Relaxed structures from a DFT study of Mo(N(CH3)2)4 adsorbed on Mo(110) precovered with 4.6 O per nm²

They can include metastable forms and reference structures, such as a clean host or a free molecule. Learned potentials proposed many of the starting structures, and made any amorphous part.

A slab (C8H24Mo101N4O8), relaxed in rev-vdW-DF2 with the first 50 atoms held:
145
Lattice="13.6343 0 0 -4.5448 12.8545 0 0 0 25" pbc="T T F"
Mo 0 0 6
Mo 2.727 0 6
Mo 5.454 0 6
Mo 8.181 0 6
Mo 10.907 0 6
Mo -0.909 2.571 6
Mo 1.818 2.571 6
Mo 4.545 2.571 6
Mo 7.272 2.571 6
Mo 9.998 2.571 6
Mo -1.818 5.142 6
Mo 0.909 5.142 6
Mo 3.636 5.142 6
Mo 6.363 5.142 6
Mo 9.089 5.142 6
Mo -2.727 7.713 6
Mo 0 7.713 6
Mo 2.727 7.713 6
Mo 5.454 7.713 6
Mo 8.181 7.713 6
Mo -3.636 10.284 6
Mo -0.909 10.284 6
Mo 1.818 10.284 6
Mo 4.545 10.284 6
Mo 7.272 10.284 6
Mo 0.909 1.286 8.226
Mo 3.636 1.286 8.226
Mo 6.363 1.286 8.226
Mo 9.089 1.286 8.226
Mo 11.816 1.286 8.226
Mo 0 3.856 8.226
Mo 2.727 3.856 8.226
Mo 5.454 3.856 8.226
Mo 8.181 3.856 8.226
Mo 10.907 3.856 8.226
Mo -0.909 6.427 8.226
Mo 1.818 6.427 8.226
Mo 4.545 6.427 8.226
Mo 7.272 6.427 8.226
Mo 9.999 6.427 8.226
Mo -1.818 8.998 8.226
Mo 0.909 8.998 8.226
Mo 3.636 8.998 8.226
Mo 6.363 8.998 8.226
Mo 9.089 8.998 8.226
Mo -2.727 11.569 8.226
Mo 0 11.569 8.226
Mo 2.727 11.569 8.226
Mo 5.454 11.569 8.226
Mo 8.181 11.569 8.226
Mo 10.89 0.003 10.424
Mo 10.002 2.546 10.426
Mo 4.551 2.583 10.434
Mo 7.27 2.579 10.445
Mo 8.128 7.746 10.425
Mo 4.575 10.255 10.449
Mo 0.007 -0.001 10.482
Mo 2.732 0.008 10.471
Mo 5.453 0.016 10.466
Mo 1.809 2.578 10.457
Mo 12.704 2.582 10.463
Mo 3.639 5.132 10.457
Mo 9.076 5.143 10.464
Mo 11.801 5.144 10.478
Mo 0.894 5.154 10.45
Mo 6.353 5.16 10.475
Mo 0.01 7.711 10.454
Mo 2.721 7.73 10.457
Mo 5.43 7.744 10.477
Mo 10.897 7.703 10.476
Mo -3.63 10.271 10.46
Mo -0.925 10.294 10.454
Mo 1.822 10.284 10.466
Mo 7.243 10.301 10.482
Mo 3.65 12.834 10.475
Mo 8.106 11.639 12.521
Mo 0.893 1.293 12.617
Mo 6.291 1.267 12.62
Mo 9.128 1.336 12.56
Mo 3.564 1.356 12.64
Mo 11.812 1.371 12.632
Mo 0.071 3.85 12.636
Mo 8.216 3.794 12.584
Mo 1.757 6.424 12.552
Mo 7.244 6.416 12.637
Mo 4.412 6.464 12.614
Mo 9.896 6.513 12.571
Mo 0.825 8.999 12.618
Mo 9.053 9.017 12.632
Mo -1.84 9.051 12.56
Mo 0.073 11.519 12.64
Mo 2.825 11.518 12.561
Mo 5.486 3.786 12.685
Mo 2.741 3.905 12.657
Mo 10.823 3.939 12.67
Mo -0.971 6.404 12.781
Mo 3.632 8.964 12.798
Mo -2.661 11.621 12.774
Mo 5.493 11.609 12.785
Mo 6.335 9.002 12.881
O -0.452 2.299 13.846
O 6.922 4.75 13.803
O 4.124 4.845 13.833
O 0.481 7.359 13.833
O -3.173 9.971 13.815
O 1.461 12.457 13.809
O 2.271 0.416 13.889
O 11.194 5.539 13.865
H 9.033 1.144 14.915
N 6.727 8.709 15.018
N 3.193 9.018 14.984
N 5.377 12.063 14.953
H 5.717 6.83 15.132
Mo 5.025 9.999 15.134
H 8.222 10.223 15.146
H 7.492 6.756 15.249
H 8.822 8.546 15.217
H 1.127 9.485 15.184
H 7.498 11.943 15.223
H 3.325 12.657 15.164
H 3.855 7 15.288
H 2.192 10.895 15.265
C 8.88 0.144 15.41
H 11.348 0.711 15.402
C 6.594 7.336 15.544
C 8.006 9.226 15.54
H 2.129 7.289 15.572
C 2.109 9.841 15.559
C 6.631 12.492 15.611
C 3.137 7.717 15.697
H 8.958 0.342 16.494
H 6.536 7.295 16.645
H 8.039 9.267 16.641
H 2.091 9.754 16.658
H 6.571 12.345 16.706
H 3.339 7.861 16.775
N 5.167 9.98 17.175
H 3.527 11.35 17.196
H 6.72 8.661 17.797
C 4.218 10.842 17.877
C 5.978 9.349 18.202
H 4.745 11.619 18.467
H 3.607 10.257 18.594
H 6.516 10.109 18.806
H 5.341 8.777 18.907

A slab (C8H24Mo101N4O8), relaxed in rev-vdW-DF2 with the first 50 atoms held:
145
Lattice="13.6343 0 0 -4.5448 12.8545 0 0 0 25" pbc="T T F"
Mo 0 0 6
Mo 2.727 0 6
Mo 5.454 0 6
Mo 8.181 0 6
Mo 10.907 0 6
Mo -0.909 2.571 6
Mo 1.818 2.571 6
Mo 4.545 2.571 6
Mo 7.272 2.571 6
Mo 9.998 2.571 6
Mo -1.818 5.142 6
Mo 0.909 5.142 6
Mo 3.636 5.142 6
Mo 6.363 5.142 6
Mo 9.089 5.142 6
Mo -2.727 7.713 6
Mo 0 7.713 6
Mo 2.727 7.713 6
Mo 5.454 7.713 6
Mo 8.181 7.713 6
Mo -3.636 10.284 6
Mo -0.909 10.284 6
Mo 1.818 10.284 6
Mo 4.545 10.284 6
Mo 7.272 10.284 6
Mo 0.909 1.286 8.226
Mo 3.636 1.286 8.226
Mo 6.363 1.286 8.226
Mo 9.089 1.286 8.226
Mo 11.816 1.286 8.226
Mo 0 3.856 8.226
Mo 2.727 3.856 8.226
Mo 5.454 3.856 8.226
Mo 8.181 3.856 8.226
Mo 10.907 3.856 8.226
Mo -0.909 6.427 8.226
Mo 1.818 6.427 8.226
Mo 4.545 6.427 8.226
Mo 7.272 6.427 8.226
Mo 9.999 6.427 8.226
Mo -1.818 8.998 8.226
Mo 0.909 8.998 8.226
Mo 3.636 8.998 8.226
Mo 6.363 8.998 8.226
Mo 9.089 8.998 8.226
Mo -2.727 11.569 8.226
Mo 0 11.569 8.226
Mo 2.727 11.569 8.226
Mo 5.454 11.569 8.226
Mo 8.181 11.569 8.226
Mo 10.915 0.001 10.43
Mo 10.004 2.567 10.441
Mo 3.653 5.135 10.433
Mo 9.052 5.163 10.428
Mo 4.587 10.248 10.433
Mo -0.928 10.294 10.449
Mo 9.985 10.29 10.435
Mo 5.437 0.009 10.495
Mo -0.9 2.574 10.482
Mo 1.822 2.576 10.476
Mo 4.533 2.579 10.484
Mo 7.25 2.586 10.458
Mo 0.908 5.146 10.451
Mo 11.787 5.15 10.45
Mo 6.355 5.157 10.456
Mo -0.022 7.728 10.475
Mo 2.711 7.716 10.451
Mo 5.436 7.731 10.486
Mo 8.152 7.732 10.469
Mo 10.89 7.712 10.473
Mo 1.838 10.282 10.456
Mo 7.245 10.298 10.47
Mo -1.83 12.845 10.482
Mo 3.666 12.835 10.457
Mo 9.091 12.847 10.453
Mo 4.435 6.412 12.538
Mo 9.02 9.091 12.549
Mo 8.229 11.675 12.544
Mo 0.938 1.332 12.638
Mo 9.068 1.305 12.562
Mo 11.82 1.337 12.618
Mo 8.199 3.804 12.577
Mo 10.806 3.947 12.595
Mo 1.826 6.397 12.569
Mo 7.241 6.375 12.635
Mo 0.852 8.993 12.621
Mo -1.925 9.085 12.638
Mo 2.83 11.483 12.561
Mo 6.409 1.216 12.656
Mo 3.598 1.342 12.727
Mo 5.367 3.826 12.723
Mo -0.113 3.924 12.689
Mo 2.634 3.896 12.663
Mo -0.9 6.432 12.682
Mo 9.995 6.459 12.656
Mo 0.057 11.514 12.674
Mo -2.67 11.62 12.691
Mo 3.644 8.982 12.789
Mo 5.522 11.604 12.761
Mo 6.318 9.018 12.871
O 12.078 2.947 13.827
O 6.894 4.707 13.815
O 0.544 7.357 13.824
O -2.303 7.469 13.824
O 1.548 12.383 13.824
O 5.092 2.157 13.879
O 1.266 2.936 13.857
O -1.286 12.498 13.881
H 8.981 8.611 14.79
H 9.032 1.116 14.922
N 5.429 12.059 14.937
N 6.867 8.727 14.966
N 3.301 8.969 14.989
H 7.642 6.77 15.14
Mo 5.121 9.99 15.114
H 8.337 10.279 15.075
H 3.979 6.947 15.162
H 5.859 6.86 15.195
H 1.23 9.361 15.246
H 7.55 11.966 15.222
H 3.363 12.599 15.174
C 8.202 9.224 15.329
H 2.246 10.809 15.329
C 8.913 0.108 15.412
H 11.382 0.727 15.383
C 6.776 7.361 15.514
H 2.279 7.218 15.59
C 2.204 9.748 15.605
C 6.674 12.508 15.599
C 3.293 7.646 15.659
H 8.453 9.081 16.396
H 8.997 0.301 16.496
H 6.832 7.332 16.616
H 3.578 7.744 16.724
H 2.217 9.64 16.703
H 6.607 12.373 16.694
N 5.361 9.982 17.131
H 3.625 11.221 17.236
H 7.09 8.856 17.638
C 4.389 10.774 17.882
C 6.328 9.486 18.094
H 4.886 11.596 18.436
H 3.868 10.148 18.633
H 6.844 10.325 18.605
H 5.826 8.894 18.885

A slab (C8H24Mo101N4O8), relaxed in rev-vdW-DF2 with the first 50 atoms held:
145
Lattice="13.6343 0 0 -4.5448 12.8545 0 0 0 25" pbc="T T F"
Mo 0 0 6
Mo 2.727 0 6
Mo 5.454 0 6
Mo 8.181 0 6
Mo 10.907 0 6
Mo -0.909 2.571 6
Mo 1.818 2.571 6
Mo 4.545 2.571 6
Mo 7.272 2.571 6
Mo 9.998 2.571 6
Mo -1.818 5.142 6
Mo 0.909 5.142 6
Mo 3.636 5.142 6
Mo 6.363 5.142 6
Mo 9.089 5.142 6
Mo -2.727 7.713 6
Mo 0 7.713 6
Mo 2.727 7.713 6
Mo 5.454 7.713 6
Mo 8.181 7.713 6
Mo -3.636 10.284 6
Mo -0.909 10.284 6
Mo 1.818 10.284 6
Mo 4.545 10.284 6
Mo 7.272 10.284 6
Mo 0.909 1.286 8.226
Mo 3.636 1.286 8.226
Mo 6.363 1.286 8.226
Mo 9.089 1.286 8.226
Mo 11.816 1.286 8.226
Mo 0 3.856 8.226
Mo 2.727 3.856 8.226
Mo 5.454 3.856 8.226
Mo 8.181 3.856 8.226
Mo 10.907 3.856 8.226
Mo -0.909 6.427 8.226
Mo 1.818 6.427 8.226
Mo 4.545 6.427 8.226
Mo 7.272 6.427 8.226
Mo 9.999 6.427 8.226
Mo -1.818 8.998 8.226
Mo 0.909 8.998 8.226
Mo 3.636 8.998 8.226
Mo 6.363 8.998 8.226
Mo 9.089 8.998 8.226
Mo -2.727 11.569 8.226
Mo 0 11.569 8.226
Mo 2.727 11.569 8.226
Mo 5.454 11.569 8.226
Mo 8.181 11.569 8.226
Mo 2.706 0.006 10.446
Mo 13.592 0.026 10.416
Mo 1.825 2.572 10.447
Mo 12.709 2.581 10.447
Mo 3.663 5.124 10.442
Mo 9.093 5.136 10.447
Mo -2.703 7.696 10.435
Mo 2.703 7.716 10.449
Mo 5.424 7.723 10.438
Mo 8.183 7.721 10.444
Mo 0.928 12.851 10.438
Mo 8.162 0.023 10.456
Mo 10.895 0.017 10.472
Mo 4.57 2.557 10.496
Mo 7.232 2.593 10.459
Mo 9.967 2.589 10.459
Mo 0.91 5.147 10.479
Mo 6.383 5.124 10.465
Mo 11.814 5.138 10.467
Mo 0.001 7.724 10.481
Mo -0.893 10.282 10.489
Mo 1.813 10.295 10.478
Mo 4.526 10.292 10.485
Mo 7.249 10.297 10.499
Mo 9.996 10.283 10.457
Mo 8.967 1.341 12.527
Mo 7.286 6.454 12.524
Mo 9.988 6.513 12.54
Mo 0.86 1.286 12.641
Mo 3.67 1.251 12.573
Mo 11.771 1.258 12.644
Mo 2.684 3.841 12.627
Mo -0.039 3.854 12.565
Mo 10.912 3.887 12.626
Mo 1.895 6.36 12.592
Mo 4.558 6.45 12.551
Mo 9.127 8.968 12.605
Mo -2.835 11.645 12.569
Mo -0.099 11.57 12.649
Mo 2.625 11.568 12.629
Mo -0.931 6.535 12.722
Mo -1.891 9.043 12.66
Mo 3.717 8.999 12.664
Mo 6.416 9.008 12.684
Mo 8.188 11.556 12.684
Mo 5.309 11.678 12.7
Mo 6.276 1.31 12.804
Mo 8.191 3.925 12.794
Mo 1.012 8.937 12.768
Mo 5.496 3.883 12.886
O 2.277 2.144 13.792
O -1.299 4.793 13.828
O -1.56 10.675 13.825
O 0.615 7.284 13.874
O 7.857 9.886 13.853
O 5.03 9.955 13.858
O 1.265 10.633 13.861
O 6.81 12.544 13.853
H 4.382 6.378 14.777
N 6.382 0.977 15.012
N 8.67 3.89 14.975
N 5.092 4.381 14.978
H 6.179 6.227 14.995
Mo 6.771 3.034 15.136
H 2.982 4.475 15.081
H 4.253 1.078 15.223
H 9.686 2.012 15.163
H 10.737 3.444 15.181
H 2.752 11.932 15.248
H 8.44 0.434 15.278
C 5.213 5.807 15.296
H 8.039 5.91 15.298
H 3.656 2.864 15.428
H 9.783 5.634 15.44
C 9.757 3.049 15.519
C 7.437 0.119 15.595
C 3.823 3.931 15.575
H 0.43 12.342 15.558
C 5.117 0.575 15.677
C 8.789 5.198 15.66
H 5.046 6.041 16.364
H 9.767 3.068 16.621
H 3.76 4.165 16.65
H 7.374 0.101 16.695
H 5.15 0.818 16.755
H 8.684 5.077 16.754
N 6.672 3.233 17.166
H 8.243 1.8 17.354
H 5.254 4.753 17.612
C 7.596 2.433 17.967
C 5.948 4.075 18.104
H 8.249 3.082 18.587
H 7.043 1.775 18.667
H 6.652 4.69 18.701
H 5.373 3.461 18.826
